Relaxed structures: V11Cr

In V11Cr, every V atom was replaced by Mo or Ta. Each began in the structure of V11Cr, and the atoms and the lattice relaxed within its symmetry.

V11Cr (Cmmm), relaxed in PBEsol (VASP):
{"group": "Cmmm", "cell": {"a": 4.144, "b": 12.552, "c": 5.892}, "sites": [["Cr", "2d", 0, 0, 0.5], ["V", "2a", 0, 0, 0], ["V", "4i", 0, 0.3331, 0], ["V", "4j", 0, 0.3325, 0.5], ["V", "4l", 0, 0.5, 0.2549], ["V", "8n", 0, 0.1636, 0.2526]]}

Mo11Cr (Cmmm), relaxed in PBEsol (VASP):
{"group": "Cmmm", "cell": {"a": 4.401, "b": 13.178, "c": 6.222}, "sites": [["Cr", "2d", 0, 0, 0.5], ["Mo", "2a", 0, 0, 0], ["Mo", "4i", 0, 0.3338, 0], ["Mo", "4j", 0, 0.3345, 0.5], ["Mo", "4l", 0, 0.5, 0.2538], ["Mo", "8n", 0, 0.165, 0.2522]]}

Ta11Cr (Cmmm), relaxed in PBEsol (VASP):
{"group": "Cmmm", "cell": {"a": 4.59, "b": 13.773, "c": 6.516}, "sites": [["Cr", "2d", 0, 0, 0.5], ["Ta", "2a", 0, 0, 0], ["Ta", "4i", 0, 0.3328, 0], ["Ta", "4j", 0, 0.3321, 0.5], ["Ta", "4l", 0, 0.5, 0.2597], ["Ta", "8n", 0, 0.1613, 0.2553]]}

Mo11Cr (Cmmm), held on the lattice of V11Cr, relaxed in r2SCAN (VASP):
{"group": "Cmmm", "cell": {"a": 4.138, "b": 12.768, "c": 5.953}, "sites": [["Cr", "2d", 0, 0, 0.5], ["Mo", "2a", 0, 0, 0], ["Mo", "4i", 0, 0.3338, 0], ["Mo", "4j", 0, 0.3345, 0.5], ["Mo", "4l", 0, 0.5, 0.2552], ["Mo", "8n", 0, 0.1648, 0.2525]]}

Mo11Cr (Cmmm), held on the lattice of V11Cr, relaxed in PBEsol (VASP):
{"group": "Cmmm", "cell": {"a": 4.144, "b": 12.552, "c": 5.892}, "sites": [["Cr", "2d", 0, 0, 0.5], ["Mo", "2a", 0, 0, 0], ["Mo", "4i", 0, 0.3337, 0], ["Mo", "4j", 0, 0.3344, 0.5], ["Mo", "4l", 0, 0.5, 0.2548], ["Mo", "8n", 0, 0.1647, 0.2527]]}
